Relaxed surfaces of HfY4N5 (C2/m)

Miller indices refer to the conventional cell with roughly a = 11.3 Å, b = 3.4 Å, c = 8.3 Å, beta = 119.5°. A slab's termination, or an adsorbate's site, needn't be the most stable one. Unless it was free, the lattice is the bulk crystal's, which may come from another functional.

A (100) slab (3 Hf, 15 N and 12 Y atoms), relaxed in r2SCAN:
30
Lattice="3.3889 0 0 0 8.3465 0 0 0 30.9909" pbc="T T F"
Y 0 5.67 7.947
N 1.694 4.408 8.72
Y 0 2.813 9.641
N 0 6.603 9.863
N 1.694 1.531 10.581
Hf 1.694 5.571 10.706
Y 0 8.332 11.356
N 0 4.191 11.535
N 1.694 6.888 12.442
Y 1.694 2.76 12.58
N 0 1.455 13.625
Y 0 5.534 13.578
Y 1.694 8.339 14.471
N 1.694 4.05 14.608
Hf 0 2.763 15.495
N 0 6.936 15.495
N 1.694 1.476 16.383
Y 1.694 5.533 16.52
N 0 4.071 17.366
Y 0 8.338 17.413
Y 1.694 2.766 18.411
N 1.694 6.984 18.549
N 0 1.335 19.456
Y 0 5.54 19.635
Hf 1.694 8.301 20.285
N 1.694 3.995 20.41
N 0 7.269 21.128
Y 0 2.713 21.35
N 1.694 1.118 22.271
Y 0 8.202 23.043

A (110) slab (4 Hf, 20 N and 16 Y atoms), relaxed in r2SCAN:
40
Lattice="5.8933 0 0 -1.9394 7.3505 0 0 0 28.7523" pbc="T T F"
Y -0.111 2.826 7.785
N 0.771 0.979 8.552
Y -0.115 6.345 8.967
N 4.154 2.324 9.074
N 0.777 4.135 9.398
Hf 5.041 0.58 9.861
Y 2.123 2.146 10.039
N 4.021 5.948 10.277
N 3.052 -0.001 10.778
Y -0.98 3.711 10.833
Y 2.01 5.252 11.395
N -0.118 1.509 11.555
N 2.982 3.054 12.116
Y -0.891 6.841 12.212
N 0.052 4.725 12.754
Hf 3.95 1.052 12.856
Y 1.004 2.625 13.379
N 2.938 6.402 13.385
Y 3.931 4.21 14.049
N 2.122 0.593 14.098
N 4.793 2.028 14.654
Y 1.044 5.761 14.704
N 2.038 3.57 15.368
Y -1.923 7.346 15.373
Hf 2.965 1.569 15.896
N -0.97 5.247 15.998
Y -0.028 3.13 16.541
N 1.993 6.917 16.637
N 1.139 1.111 17.197
Y 2.965 4.719 17.357
Y 0.061 6.26 17.92
N 3.863 2.621 17.975
N 0.954 4.023 18.475
Y 4.791 0.474 18.713
Hf 1.873 2.04 18.891
N 4.198 5.836 19.354
N 2.761 0.297 19.678
Y -0.804 3.627 19.786
N 0.25 1.641 20.201
Y -0.807 7.145 20.967

A (51-4) slab (7 Hf, 35 N and 28 Y atoms), relaxed in r2SCAN:
70
Lattice="8.9867 0 0 -3.8401 9.4283 0 0 0 27.0716" pbc="T T F"
Y 2.378 5.014 7.695
N 4.043 6.271 8.271
Y -3.064 7.656 8.31
N 3.518 3.345 8.443
N -1.191 9.055 8.721
Y 4.363 1.243 8.907
Hf 5.195 4.528 8.964
N -2.008 5.872 9.032
N 6.366 2.697 9.333
Y 0.068 7.334 9.29
Y -0.648 3.979 9.605
N 1.476 5.423 9.786
N 1.964 8.664 9.808
Y 7.624 0.754 9.948
Hf 3.238 6.898 10.219
N 0.555 2.12 10.351
N 5.067 8.17 10.44
Y 2.546 3.436 10.588
Y 1.892 0.184 10.811
N 4.537 4.905 10.893
N 3.877 1.478 11.292
Y -2.482 6.284 11.314
Y 5.783 2.921 11.634
N -0.485 7.694 11.568
N -1.226 4.366 11.886
Hf 1.29 9.042 11.879
N 6.999 0.957 12.157
Y 0.71 5.736 12.241
N 2.581 7.205 12.421
Y 0.044 2.432 12.566
Y 4.51 8.53 12.856
N 1.992 3.748 13.006
N 1.429 0.563 13.22
Y 3.87 5.201 13.204
Hf 3.242 1.894 13.536
N 5.815 6.608 13.536
N 5.055 3.225 13.852
Y -1.226 8.016 13.867
N 4.492 0.04 14.066
Y -1.866 4.687 14.216
Y 6.44 1.357 14.506
N 0.063 6.012 14.651
Y 1.934 7.481 14.83
N -0.515 2.832 14.914
Hf 1.354 4.175 15.193
N 3.869 8.851 15.185
Y 0.701 0.867 15.438
N 3.129 5.523 15.504
N 2.607 2.311 15.78
Y 5.126 6.933 15.757
N -1.893 8.312 16.179
Y 4.592 3.605 16.26
Y 3.938 0.353 16.483
N 6.563 5.047 16.631
N 5.929 1.668 16.721
Hf -0.594 6.319 16.853
Y -1.14 3.035 17.123
N 0.68 4.553 17.264
N 1.168 7.794 17.285
Y 3.292 9.238 17.467
N 0.118 1.091 17.739
Y 2.576 5.883 17.781
N 4.652 7.345 18.04
Hf -2.551 8.689 18.108
Y 2.121 2.546 18.164
N 3.835 4.162 18.351
N 2.966 0.444 18.629
Y 5.708 5.561 18.761
N -1.399 6.946 18.801
Y 0.266 8.202 19.377

A (51-2) slab (6 Hf, 30 N and 24 Y atoms), relaxed in r2SCAN:
60
Lattice="7.6021 0 0 3.0142 9.7239 0 0 0 26.9467" pbc="T T F"
Y 1.949 1.992 7.706
N 4.915 9.606 8.168
Y 5.067 7.252 8.405
N 7.647 2.119 8.691
N 5.117 4.946 8.887
Y 5.465 2.62 9.042
Hf 7.591 0.002 9.122
N 3.017 7.455 9.24
Y 2.991 4.987 9.545
N 5.472 0.089 9.596
N 2.875 2.598 9.746
Y 8.42 7.479 9.983
Y 3.134 0.216 10.186
N 8.426 5.01 10.519
N 6.082 7.582 10.49
Hf 8.343 2.798 10.667
Y 6.109 5.225 10.928
N 0.735 0.391 11.017
N 6.176 2.85 11.301
Y 3.793 7.673 11.486
N 3.664 5.32 11.803
Y 6.067 0.488 11.859
Y 3.804 2.945 12.119
N 9.119 7.718 12.232
N 3.803 0.581 12.524
Hf 9.108 5.421 12.528
N 1.492 3.13 12.788
Y 6.826 7.933 12.93
N 6.919 5.546 13.248
Y 1.53 0.691 13.278
Y 6.835 3.178 13.669
N 4.46 8.047 13.699
Y 4.553 5.66 14.017
N 6.873 0.739 14.159
N 4.562 3.288 14.423
Hf 9.873 8.172 14.419
N 2.26 5.875 14.715
Y 4.56 0.924 14.828
Y 2.298 3.381 15.088
N 7.715 8.273 15.143
Y 7.586 5.92 15.46
N 2.189 1.019 15.645
N 7.63 3.478 15.93
Y 5.27 8.368 16.018
Hf 7.623 1.071 16.28
N 2.953 8.583 16.427
N 5.297 6.011 16.457
Y 5.231 3.653 16.76
Y 2.959 6.114 16.963
N 5.489 1.271 17.201
N 2.893 3.78 17.351
Y 8.388 8.606 17.402
N 8.362 6.137 17.706
Hf 8.376 3.867 17.825
Y 2.899 1.249 17.905
N 6.262 8.647 18.059
N 0.718 1.75 18.255
Y 6.311 6.341 18.542
N 6.464 3.987 18.779
Y 6.416 1.877 19.24
